Relaxed structures from a DFT study of interstitial H near the interface of SiO2 on Si0.75Ge0.25(001) strained to Si

They can include metastable forms and reference structures, such as a clean host or a free molecule. Learned potentials proposed many of the starting structures, and made any amorphous part.

A periodic cell (Ge20H7O69Si113, charge +1), relaxed in r2SCAN:
209
Lattice="10.8886 0 0 0 10.8886 0 0.5327 0.1803 30.2467" pbc="T T T"
O 2.815 8.129 0.101
O 8.286 2.707 0.18
O 8.576 8.478 0.313
Si 0.984 0.897 0.645
Si 4.304 4.102 0.632
Si 1.655 7.062 0.59
Si 7.394 7.311 0.592
Si 3.924 9.251 0.6
Si 7.215 1.577 0.729
Si 9.428 3.753 0.756
Si 9.607 9.507 1.063
Si 2.798 5.415 1.871
Si 8.314 5.512 1.882
Si 5.601 8.178 1.892
Si 2.729 10.797 1.923
Si 5.625 2.751 2.003
Si 10.917 2.541 2.062
Si 0.241 8.146 2.132
Si 8.267 0.097 2.208
Si 4.142 1.367 3.246
Si 1.485 4.01 3.264
Si 6.981 4.142 3.338
Si 4.223 6.775 3.256
Si 9.658 6.772 3.359
Si 6.859 9.519 3.379
Si 1.543 9.512 3.483
Si 9.64 1.352 3.582
Si 2.858 2.728 4.682
Ge 0.115 5.358 4.716
Ge 5.543 5.43 4.722
Si 2.942 8.138 4.73
Si 8.291 8.172 4.706
Ge 5.471 10.885 4.724
Si 8.3 2.81 4.79
Ge 0.125 10.825 4.868
Ge 6.909 1.396 6.121
Si 4.186 4.058 6.122
Ge 1.526 6.785 6.106
Ge 6.94 6.826 6.141
Ge 1.525 1.394 6.167
Si 9.653 4.074 6.202
Si 4.191 9.5 6.176
Si 9.603 9.464 6.187
Si 5.546 2.744 7.522
Si 2.867 5.42 7.524
Si 8.304 5.444 7.535
Si 11.009 8.134 7.512
Si 5.567 8.187 7.545
Si 2.855 10.872 7.541
Si 8.277 10.883 7.521
Si 11.012 2.725 7.561
Si 4.193 1.384 8.872
Si 9.628 1.364 8.902
Si 1.516 4.063 8.897
Si 6.944 4.075 8.884
Si 4.2 6.819 8.895
Si 9.657 6.799 8.888
Si 1.48 9.502 8.875
Si 6.929 9.536 8.902
Si 8.308 8.172 10.227
Si 2.888 2.739 10.271
Si 8.298 2.746 10.282
Ge 5.572 5.434 10.28
Ge 11.01 5.406 10.271
Si 2.853 8.194 10.266
Ge 5.53 10.912 10.269
Ge 10.993 10.854 10.279
Ge 1.533 1.369 11.67
Ge 6.894 1.422 11.701
Si 4.221 4.072 11.693
Si 9.656 4.065 11.697
Ge 1.518 6.796 11.673
Ge 6.977 6.832 11.686
Si 9.604 9.48 11.651
Si 4.167 9.567 11.675
Si 11.044 2.723 13.04
Si 10.945 8.11 13.008
Si 5.562 8.241 12.991
Si 8.229 10.834 12.984
Si 2.917 5.44 13.067
Si 8.338 5.438 13.09
Si 2.862 10.907 13.128
Si 5.542 2.792 13.16
Si 9.61 1.299 14.246
Si 1.425 9.438 14.315
Si 1.559 4.065 14.404
Si 4.275 6.895 14.369
Si 6.884 9.539 14.423
Si 6.981 4.147 14.503
Si 9.651 6.808 14.495
Si 4.188 1.429 14.553
Si 10.904 10.766 15.582
Si 8.383 2.666 15.697
Si 2.816 8.171 15.698
Ge 11.097 5.424 15.814
Ge 5.778 5.758 15.843
Si 8.282 8.237 15.797
Si 3.035 2.986 15.941
Ge 5.586 10.934 15.899
O 1.08 0.912 16.281
Si 10.084 3.632 16.981
Si 4.217 4.616 17.082
Si 1.824 6.59 17.119
Si 3.959 9.635 17.087
Si 9.427 9.776 17.093
Si 7.307 1.182 17.15
Si 0.819 2.02 17.436
O 2.328 2.637 17.44
Ge 6.944 7.213 17.494
O 3.034 5.617 17.647
O 8.374 10.922 17.647
H 3.024 10.563 17.782
H 9.652 3.999 18.341
O 5.028 3.997 18.351
O 1.119 7.241 18.434
O 10.006 8.993 18.415
O 6.821 2.039 18.452
Si 5.348 8.608 18.609
O 11.212 1.217 18.752
Si 6.339 3.44 19.106
O 7.561 4.515 19.14
O 9.607 6.446 19.181
Si 10.648 7.701 19.166
Si 8.023 6.068 19.366
O 5.936 9.908 19.451
O 4.77 7.577 19.757
Si 10.942 1.272 20.341
O 5.879 3.159 20.614
O 9.353 1.222 20.716
O 11.058 8.171 20.66
O 0.699 2.651 20.854
O 7.755 6.394 20.95
O 4.663 0.851 21.03
Si 5.649 10.464 20.952
O 0.721 10.818 20.973
O 3.284 3.048 21.227
Si 4.572 7.723 21.363
Si 4.736 2.41 21.466
O 1.583 5.02 21.638
Si 10.95 9.477 21.607
O 7.054 10.939 21.57
O 3.047 7.318 21.717
Si 8.612 0.295 21.831
Si 1.796 3.398 21.766
O 4.939 9.253 21.775
O 9.37 9.754 21.864
O 5.53 6.729 22.195
Si 7.034 6.184 22.388
Si 2.348 6.12 22.545
O 7.029 4.627 22.859
O 5.229 2.608 23.003
O 0.799 9.201 23.012
O 8.76 1.007 23.273
O 1.532 2.847 23.261
O 3.504 5.278 23.312
O 7.716 7.058 23.576
O 1.4 6.745 23.695
Si 6.241 3.578 23.818
H 2.004 3.239 24.002
Si 0.686 8.106 24.187
O 10.049 7.757 24.496
Si 8.085 1.257 24.705
O 7.246 2.638 24.667
Si 3.953 5.167 24.847
O 5.392 4.45 24.894
Si 8.582 7.299 24.916
O 7.143 10.874 25.111
O 2.804 4.238 25.518
O 4.027 6.626 25.524
O 1.333 8.703 25.536
O 9.297 1.436 25.778
O 8.659 5.905 25.755
O 7.992 8.477 25.878
O 5.457 8.836 25.917
H 2.92 10.636 25.978
Si 6.869 9.622 26.108
O 0.714 2.825 26.221
Si 4.549 7.685 26.624
Si 2.221 9.514 26.609
Si 10.156 2.351 26.784
Si 1.989 3.652 26.77
O 9.33 3.686 27.153
Si 8.895 5.247 27.207
O 3.277 8.461 27.266
O 2.968 2.644 27.574
O 6.871 10.261 27.608
O 5.152 4.143 27.683
O 1.553 4.891 27.711
O 5.361 6.832 27.749
O 1.269 10.134 27.793
O 7.511 5.304 28.029
O 10.076 6.086 27.975
O 10.495 1.397 28.078
O 5.246 1.479 28.085
Si 4.398 2.838 28.296
Si 5.936 5.425 28.316
H 9.686 9.884 28.308
Si 10.842 10.759 28.47
Si 6.097 0.25 28.722
Si 0.518 5.564 28.752
O 1.301 6.746 29.538
H 7.51 7.189 29.466
O 5.083 10.165 29.525
H 1.938 1.567 29.567
O 7.218 0.892 29.697
O 10.919 4.411 29.772
O 4.132 3.167 29.872
O 5.692 5.333 29.927
O 11.129 10.76 30.187

A periodic cell (Ge20H7O69Si113, net moment 1 μB), relaxed in r2SCAN:
209
Lattice="10.8886 0 0 0 10.8886 0 0.5327 0.1803 30.2467" pbc="T T T"
O 2.798 8.165 0.144
O 8.304 2.695 0.225
Si 1.166 1.102 0.628
Si 4.36 4.128 0.632
Si 1.642 7.085 0.618
Si 3.918 9.279 0.641
Si 7.228 1.556 0.746
Si 9.427 3.753 0.814
Si 7.427 7.318 0.843
Si 9.103 8.975 1.061
Si 2.791 5.402 1.868
Si 5.641 2.746 2.028
Si 8.309 5.456 2.004
Si 5.545 8.174 1.971
Si 2.757 10.859 1.953
Si 0.047 2.55 2.105
Si 0.114 8.123 2.075
Si 8.248 10.848 2.118
Si 4.16 1.37 3.29
Si 1.477 4.016 3.299
Si 4.176 6.755 3.289
Si 6.963 4.1 3.407
Si 9.678 6.735 3.423
Si 1.463 9.514 3.401
Si 6.822 9.529 3.42
Si 9.605 1.268 3.507
Si 2.853 2.727 4.702
Si 2.857 8.135 4.699
Si 8.276 8.16 4.713
Si 8.288 2.722 4.785
Ge 0.12 5.33 4.778
Ge 5.515 5.417 4.753
Ge 0.095 10.805 4.85
Ge 5.453 10.885 4.778
Ge 1.507 6.783 6.139
Ge 1.5 1.373 6.157
Ge 6.898 1.371 6.166
Si 4.168 4.048 6.155
Si 9.634 4.012 6.204
Ge 6.927 6.817 6.153
Si 4.134 9.477 6.166
Si 9.585 9.45 6.194
Si 5.532 2.732 7.547
Si 2.852 5.415 7.55
Si 8.286 5.408 7.529
Si 10.984 8.125 7.531
Si 5.531 8.171 7.54
Si 2.822 10.854 7.544
Si 8.266 10.859 7.547
Si 10.997 2.692 7.575
Si 9.616 1.34 8.924
Si 4.169 1.363 8.876
Si 1.496 4.045 8.904
Si 6.93 4.063 8.902
Si 4.188 6.808 8.914
Si 9.633 6.772 8.888
Si 1.456 9.49 8.892
Si 6.901 9.513 8.906
Si 8.284 8.146 10.23
Si 2.87 2.723 10.279
Si 8.287 2.731 10.295
Ge 5.56 5.423 10.297
Ge 10.991 5.389 10.277
Si 2.837 8.184 10.278
Ge 10.978 10.837 10.303
Ge 5.511 10.896 10.275
Ge 1.519 1.356 11.684
Ge 6.878 1.406 11.706
Si 4.206 4.057 11.701
Si 9.643 4.051 11.709
Ge 1.502 6.78 11.678
Ge 6.964 6.818 11.705
Si 9.582 9.457 11.657
Si 4.152 9.555 11.687
Si 10.931 8.094 13.015
Si 5.55 8.232 13.003
Si 8.214 10.819 12.989
Si 11.032 2.712 13.053
Si 2.903 5.427 13.074
Si 8.328 5.424 13.104
Si 2.85 10.896 13.14
Si 5.531 2.779 13.166
Si 9.597 1.284 14.252
Si 1.412 9.424 14.321
Si 1.547 4.056 14.416
Si 4.262 6.883 14.376
Si 6.872 9.53 14.435
Si 6.97 4.134 14.512
Si 9.643 6.795 14.506
Si 4.179 1.419 14.562
Si 10.896 10.757 15.587
Si 8.374 2.653 15.705
Si 2.805 8.16 15.706
Ge 11.089 5.414 15.831
Si 8.279 8.232 15.803
Si 3.03 2.98 15.945
Ge 5.77 5.751 15.85
Ge 5.578 10.928 15.912
O 1.077 0.902 16.281
Si 10.077 3.617 16.99
Si 4.211 4.61 17.089
Si 1.818 6.581 17.131
Si 3.95 9.625 17.094
Si 9.422 9.771 17.102
Si 7.3 1.174 17.162
Si 0.818 2.01 17.436
O 2.326 2.627 17.446
Ge 6.942 7.208 17.496
O 3.027 5.607 17.662
O 8.367 10.913 17.66
H 3.016 10.547 17.798
O 5.024 3.988 18.357
H 9.647 3.974 18.354
O 1.12 7.238 18.448
O 10.003 8.989 18.426
O 6.821 2.036 18.465
Si 5.352 8.605 18.607
O 0.334 1.204 18.754
Si 6.339 3.44 19.111
O 7.559 4.517 19.144
O 9.608 6.441 19.187
Si 10.647 7.698 19.176
Si 8.022 6.07 19.371
O 5.94 9.906 19.447
O 4.784 7.571 19.758
Si 10.955 1.262 20.343
O 5.883 3.168 20.621
O 9.365 1.209 20.709
O 11.053 8.168 20.671
O 0.712 2.64 20.857
Si 5.662 10.461 20.95
O 4.684 0.853 21.031
O 7.761 6.4 20.956
O 0.737 10.81 20.976
O 3.291 3.034 21.239
Si 4.58 7.724 21.362
Si 4.748 2.409 21.477
O 1.595 5.014 21.631
Si 10.968 9.474 21.623
O 7.073 10.919 21.565
O 3.055 7.314 21.702
Si 8.626 0.297 21.84
Si 1.804 3.393 21.773
O 4.94 9.255 21.77
O 9.393 9.761 21.899
O 5.54 6.738 22.199
Si 7.043 6.194 22.399
Si 2.366 6.113 22.537
O 7.038 4.636 22.862
O 5.25 2.605 23.008
O 0.84 9.195 23.013
O 8.762 1.042 23.26
O 1.531 2.851 23.267
O 3.528 5.274 23.291
O 7.721 7.075 23.583
O 1.427 6.737 23.69
Si 6.254 3.585 23.825
H 1.946 3.274 24.025
Si 0.716 8.098 24.189
O 10.073 7.742 24.454
Si 8.128 1.291 24.715
O 7.262 2.656 24.675
Si 3.973 5.201 24.833
O 5.396 4.454 24.89
Si 8.609 7.312 24.914
O 7.213 10.898 25.137
O 2.8 4.333 25.527
O 4.085 6.673 25.468
O 1.346 8.681 25.548
O 9.359 1.506 25.742
H 3.049 10.555 25.702
O 8.676 5.921 25.751
O 8.072 8.502 25.887
O 5.546 8.832 25.86
Si 6.934 9.637 26.124
O 0.762 2.884 26.193
Si 2.319 9.565 26.5
Si 4.616 7.712 26.586
Si 10.211 2.396 26.777
Si 2.03 3.689 26.783
O 9.373 3.731 27.149
Si 8.943 5.289 27.213
O 3.355 8.517 27.206
O 3.06 2.696 27.527
O 6.868 10.237 27.627
O 1.463 10.348 27.628
O 5.281 4.152 27.661
O 5.403 6.844 27.714
O 1.58 4.869 27.783
O 10.145 6.145 27.931
O 5.264 1.455 28.025
O 10.561 1.467 28.054
O 7.586 5.393 28.073
H 10.054 8.958 28.166
Si 4.492 2.855 28.258
Si 5.998 5.46 28.324
O 9.886 9.863 28.443
Si 11.126 10.909 28.526
Si 6.103 0.25 28.729
Si 0.536 5.589 28.781
O 1.335 6.778 29.527
H 7.727 7.311 29.639
O 5.1 10.177 29.562
O 7.195 0.955 29.679
H 2.28 2.115 29.817
O 4.279 3.186 29.834
O 10.856 4.495 29.814
O 5.719 5.386 29.927
O 0.725 0.198 30.068

A periodic cell (Ge20H7O69Si113, charge +1), relaxed in HSE06:
209
Lattice="10.8886 0 0 0 10.8886 0 0.5327 0.1803 30.2467" pbc="T T T"
O 2.825 8.129 0.125
O 8.281 2.716 0.211
O 8.578 8.475 0.34
Si 4.317 4.101 0.635
Si 1.667 7.061 0.606
Si 7.398 7.309 0.62
Si 3.929 9.253 0.619
Si 0.977 0.891 0.658
Si 7.217 1.581 0.748
Si 9.423 3.759 0.784
Si 9.612 9.507 1.075
Si 2.81 5.414 1.879
Si 8.312 5.514 1.912
Si 5.604 8.179 1.911
Si 2.726 10.795 1.937
Si 5.624 2.75 2.017
Si 10.915 2.539 2.077
Si 0.247 8.145 2.142
Si 8.271 0.099 2.219
Si 4.138 1.367 3.253
Si 1.491 4.008 3.266
Si 4.225 6.775 3.267
Si 6.979 4.14 3.353
Si 9.663 6.776 3.372
Si 6.864 9.521 3.389
Si 1.546 9.509 3.495
Si 9.64 1.352 3.594
Si 2.859 2.729 4.687
Ge 0.121 5.356 4.719
Ge 5.542 5.43 4.733
Si 2.945 8.136 4.737
Si 8.295 8.175 4.713
Ge 5.471 10.887 4.729
Si 8.3 2.81 4.798
Ge 0.126 10.822 4.876
Ge 6.908 1.395 6.126
Si 4.184 4.057 6.128
Ge 1.527 6.784 6.11
Ge 6.942 6.828 6.146
Ge 1.526 1.395 6.172
Si 9.655 4.075 6.205
Si 4.191 9.5 6.18
Si 9.602 9.464 6.194
Si 5.545 2.745 7.523
Si 2.867 5.419 7.528
Si 8.306 5.444 7.536
Si 11.008 8.134 7.512
Si 5.567 8.189 7.547
Si 2.856 10.871 7.542
Si 8.276 10.884 7.523
Si 11.01 2.726 7.563
Si 4.192 1.384 8.868
Si 9.625 1.365 8.899
Si 1.515 4.062 8.895
Si 6.945 4.075 8.88
Si 4.198 6.821 8.893
Si 9.656 6.8 8.885
Si 1.479 9.501 8.87
Si 6.929 9.536 8.901
Si 8.308 8.171 10.22
Si 2.887 2.738 10.264
Si 8.296 2.745 10.277
Ge 5.571 5.434 10.272
Ge 11.009 5.408 10.266
Si 2.85 8.195 10.261
Ge 5.53 10.913 10.265
Ge 10.991 10.854 10.271
Si 9.602 9.479 11.641
Ge 1.532 1.367 11.66
Ge 6.892 1.423 11.699
Si 4.219 4.071 11.682
Si 9.652 4.066 11.686
Ge 1.516 6.797 11.67
Ge 6.975 6.833 11.678
Si 4.162 9.568 11.666
Si 11.039 2.723 13.023
Si 10.941 8.116 13.001
Si 5.555 8.242 12.977
Si 8.229 10.829 12.974
Si 2.918 5.437 13.056
Si 8.335 5.436 13.077
Si 2.859 10.906 13.118
Si 5.535 2.793 13.151
Si 9.612 1.299 14.229
Si 1.424 9.442 14.308
Si 1.554 4.062 14.383
Si 4.27 6.896 14.355
Si 6.877 9.536 14.406
Si 4.18 1.428 14.541
Si 6.975 4.148 14.485
Si 9.641 6.811 14.477
Si 10.897 10.767 15.569
Si 8.379 2.663 15.667
Si 2.815 8.17 15.684
Ge 11.094 5.424 15.782
Ge 5.775 5.76 15.827
Si 8.263 8.229 15.78
Si 3.02 2.984 15.922
Ge 5.581 10.931 15.881
O 1.06 0.896 16.299
Si 10.074 3.636 16.945
Si 7.304 1.184 17.123
Si 4.207 4.613 17.058
Si 1.817 6.585 17.096
Si 3.96 9.631 17.076
Si 9.41 9.77 17.063
Si 0.804 2.029 17.427
O 2.312 2.64 17.416
Ge 6.934 7.207 17.489
O 3.025 5.614 17.62
O 8.367 10.921 17.613
H 3.023 10.559 17.763
O 5.027 3.997 18.319
H 9.627 4.019 18.294
O 6.819 2.049 18.417
O 1.102 7.231 18.403
O 9.995 8.98 18.374
Si 5.34 8.607 18.607
O 11.197 1.267 18.763
Si 6.329 3.439 19.082
O 7.55 4.512 19.134
Si 10.639 7.701 19.139
O 9.598 6.449 19.177
Si 8.019 6.061 19.364
O 5.925 9.903 19.447
O 4.764 7.581 19.758
Si 10.931 1.293 20.35
O 5.855 3.149 20.583
O 11.059 8.19 20.621
O 9.346 1.236 20.732
O 0.685 2.659 20.887
O 7.758 6.377 20.949
Si 5.643 10.46 20.946
O 4.657 0.843 21.023
O 0.712 10.83 20.957
O 3.272 3.037 21.234
Si 4.577 7.724 21.362
Si 4.727 2.402 21.451
Si 10.945 9.485 21.578
O 7.051 10.934 21.558
O 1.587 5.018 21.663
O 3.058 7.309 21.72
Si 8.605 0.289 21.827
Si 1.794 3.397 21.786
O 4.936 9.253 21.773
O 9.366 9.752 21.834
O 5.546 6.743 22.193
Si 7.041 6.18 22.389
Si 2.353 6.125 22.558
O 7.014 4.626 22.861
O 5.234 2.599 22.98
O 0.789 9.203 22.983
O 8.751 0.969 23.282
O 1.543 2.846 23.281
O 3.503 5.288 23.331
O 7.737 7.04 23.578
O 1.403 6.766 23.694
Si 6.233 3.565 23.807
H 2.001 3.249 24.021
Si 0.687 8.128 24.172
O 10.054 7.78 24.498
O 7.244 2.626 24.646
Si 8.085 1.252 24.709
O 5.376 4.412 24.893
Si 3.956 5.162 24.859
Si 8.595 7.302 24.917
O 7.147 10.879 25.146
O 2.793 4.258 25.538
O 4.066 6.616 25.533
O 1.339 8.745 25.508
O 9.303 1.456 25.768
O 8.693 5.917 25.763
O 7.989 8.475 25.873
O 5.462 8.839 25.952
H 2.942 10.645 26.003
Si 6.874 9.62 26.13
O 0.725 2.823 26.248
Si 4.553 7.679 26.64
Si 2.224 9.52 26.605
Si 10.159 2.352 26.788
Si 1.998 3.651 26.791
O 9.337 3.689 27.159
Si 8.914 5.253 27.212
O 3.262 8.444 27.252
O 2.995 2.647 27.574
O 6.881 10.253 27.633
O 5.187 4.135 27.693
O 1.562 4.87 27.752
O 5.351 6.826 27.772
O 1.266 10.13 27.79
O 7.525 5.329 28.023
O 10.096 6.079 27.985
O 10.486 1.381 28.071
O 5.259 1.473 28.099
Si 4.421 2.837 28.302
Si 5.952 5.425 28.326
H 9.694 9.867 28.333
Si 10.846 10.751 28.476
Si 6.108 0.248 28.742
Si 0.527 5.559 28.777
H 7.521 7.177 29.496
H 1.938 1.574 29.587
O 1.315 6.739 29.559
O 5.095 10.171 29.553
O 7.22 0.899 29.716
O 10.911 4.428 29.807
O 4.15 3.171 29.873
O 5.715 5.323 29.935
O 11.135 10.76 30.194

A periodic cell (Ge20H7O69Si113, charge +1), relaxed in HSE06:
209
Lattice="10.8886 0 0 0 10.8886 0 0.5327 0.1803 30.2467" pbc="T T T"
O 2.825 8.189 0.148
O 8.333 2.7 0.256
Si 4.405 4.119 0.625
Si 1.681 7.085 0.587
Si 3.947 9.303 0.63
Si 1.265 1.223 0.709
Si 7.25 1.573 0.778
Si 9.447 3.775 0.832
Si 7.437 7.353 0.794
Si 9.12 9.077 0.912
Si 2.833 5.419 1.85
Si 2.827 0.013 1.966
Si 5.67 2.767 2.046
Si 8.33 5.506 1.981
Si 0.135 8.178 1.983
Si 5.577 8.205 1.961
Si 8.279 10.883 2.144
Si 0.07 2.611 2.156
Si 4.206 1.4 3.315
Si 1.515 4.072 3.309
Si 4.208 6.774 3.271
Si 6.992 4.142 3.396
Si 9.695 6.803 3.381
Si 6.847 9.547 3.426
Si 1.481 9.551 3.358
Si 9.645 1.296 3.528
Si 2.88 2.76 4.704
Ge 5.538 5.444 4.747
Si 2.877 8.167 4.661
Si 8.299 8.188 4.714
Ge 5.499 0.03 4.79
Si 8.317 2.762 4.774
Ge 0.151 5.408 4.755
Ge 0.135 10.822 4.849
Ge 1.539 6.832 6.131
Ge 6.947 6.839 6.147
Si 4.154 9.502 6.142
Ge 1.528 1.402 6.153
Ge 6.935 1.413 6.169
Si 4.192 4.076 6.153
Si 9.664 4.064 6.174
Si 9.612 9.479 6.19
Si 5.552 2.761 7.542
Si 2.873 5.444 7.537
Si 8.309 5.432 7.518
Si 5.545 8.198 7.523
Si 11.006 8.155 7.526
Si 2.849 10.876 7.531
Si 8.294 10.888 7.539
Si 11.015 2.731 7.551
Si 4.19 1.385 8.863
Si 9.637 1.375 8.906
Si 1.514 4.072 8.886
Si 6.952 4.087 8.89
Si 4.204 6.835 8.901
Si 9.653 6.796 8.874
Si 1.478 9.517 8.878
Si 6.917 9.539 8.886
Si 8.296 8.167 10.206
Si 2.884 2.743 10.256
Si 8.3 2.75 10.281
Ge 5.575 5.444 10.278
Ge 11.006 5.41 10.262
Si 2.85 8.205 10.263
Ge 5.528 10.916 10.261
Ge 10.995 10.865 10.282
Si 9.594 9.479 11.63
Ge 1.535 1.376 11.664
Ge 6.891 1.423 11.696
Si 4.218 4.073 11.677
Si 9.654 4.07 11.689
Ge 1.514 6.8 11.666
Ge 6.976 6.839 11.683
Si 4.162 9.573 11.668
Si 11.037 2.726 13.027
Si 10.934 8.116 12.993
Si 5.552 8.244 12.978
Si 8.226 10.826 12.971
Si 5.531 2.791 13.147
Si 2.914 5.437 13.051
Si 8.333 5.437 13.078
Si 2.858 10.91 13.12
Si 9.609 1.296 14.228
Si 1.418 9.443 14.301
Si 1.552 4.063 14.383
Si 4.266 6.894 14.351
Si 6.873 9.535 14.408
Si 4.178 1.428 14.543
Si 6.972 4.145 14.481
Si 9.639 6.812 14.476
Si 10.892 10.762 15.569
Si 8.371 2.658 15.666
Si 2.806 8.166 15.678
Ge 11.089 5.423 15.78
Ge 5.768 5.753 15.822
Si 8.258 8.224 15.78
Si 3.013 2.981 15.923
Ge 5.576 10.926 15.883
O 1.056 0.887 16.306
Si 10.067 3.634 16.939
Si 7.297 1.177 17.123
Si 4.2 4.61 17.056
Si 1.812 6.581 17.093
Si 3.954 9.621 17.073
Si 9.404 9.764 17.062
Si 0.797 2.027 17.425
O 2.304 2.639 17.417
Ge 6.931 7.192 17.485
O 3.022 5.614 17.619
O 8.363 10.917 17.616
H 3.021 10.546 17.77
O 5.019 3.993 18.319
H 9.623 4.016 18.291
O 6.807 2.037 18.419
O 1.095 7.225 18.402
O 9.986 8.973 18.376
Si 5.333 8.586 18.599
O 11.184 1.271 18.763
Si 6.317 3.427 19.083
O 7.541 4.496 19.139
Si 10.63 7.691 19.135
O 9.589 6.438 19.177
Si 8.011 6.045 19.363
O 5.918 9.881 19.442
O 4.758 7.56 19.753
Si 10.912 1.283 20.348
O 5.834 3.134 20.581
O 11.05 8.176 20.62
O 9.327 1.222 20.731
O 0.66 2.644 20.903
Si 5.631 10.438 20.937
O 0.695 10.818 20.949
O 4.643 0.82 21.011
O 7.752 6.353 20.953
O 3.252 3.003 21.243
Si 4.711 2.375 21.446
Si 4.57 7.704 21.357
O 1.59 5.001 21.642
Si 10.932 9.473 21.57
O 7.034 10.916 21.554
O 3.049 7.297 21.716
Si 8.588 0.27 21.821
Si 1.777 3.381 21.79
O 4.929 9.232 21.769
O 9.352 9.735 21.826
O 5.536 6.72 22.191
Si 7.028 6.15 22.387
Si 2.336 6.111 22.544
O 6.995 4.596 22.861
O 5.218 2.567 22.977
O 0.777 9.198 22.976
O 8.724 0.941 23.28
O 1.519 2.861 23.296
O 3.479 5.291 23.344
O 7.726 7.001 23.583
O 1.357 6.74 23.66
Si 6.21 3.536 23.806
H 1.995 3.267 24.023
Si 0.671 8.11 24.153
O 10.035 7.792 24.497
Si 8.084 1.237 24.714
O 7.215 2.595 24.653
O 5.348 4.384 24.886
Si 3.941 5.158 24.868
Si 8.596 7.258 24.913
O 7.175 10.856 25.202
O 2.765 4.264 25.549
O 4.088 6.611 25.548
O 1.364 8.693 25.481
O 9.325 1.473 25.733
O 8.736 5.864 25.741
O 7.969 8.405 25.894
O 5.448 8.877 26.03
H 2.835 10.65 26.147
Si 6.9 9.588 26.169
O 0.782 2.716 26.373
Si 2.154 9.454 26.65
Si 4.55 7.676 26.668
Si 10.168 2.293 26.819
Si 2.06 3.596 26.83
O 9.374 3.654 27.189
Si 8.982 5.233 27.205
O 3.233 8.404 27.278
O 3.145 2.635 27.54
O 5.34 4.142 27.66
O 7.019 10.185 27.701
O 1.636 4.781 27.831
O 5.388 6.833 27.779
O 1.076 9.95 27.788
O 10.2 6.061 27.915
O 5.387 1.449 28.009
O 10.361 1.228 28.061
O 7.622 5.408 28.053
Si 4.58 2.833 28.249
Si 6.038 5.452 28.33
Si 6.173 0.236 28.742
Si 11.063 10.85 28.748
Si 0.584 5.541 28.782
H 9.016 9.697 28.832
O 9.822 9.808 29.362
O 1.382 6.741 29.512
O 5.13 10.182 29.537
H 7.753 7.377 29.581
O 7.26 0.906 29.724
O 4.372 3.154 29.826
O 10.896 4.477 29.839
H 2.328 2.239 29.875
O 5.791 5.362 29.935
O 0.843 0.289 30.155
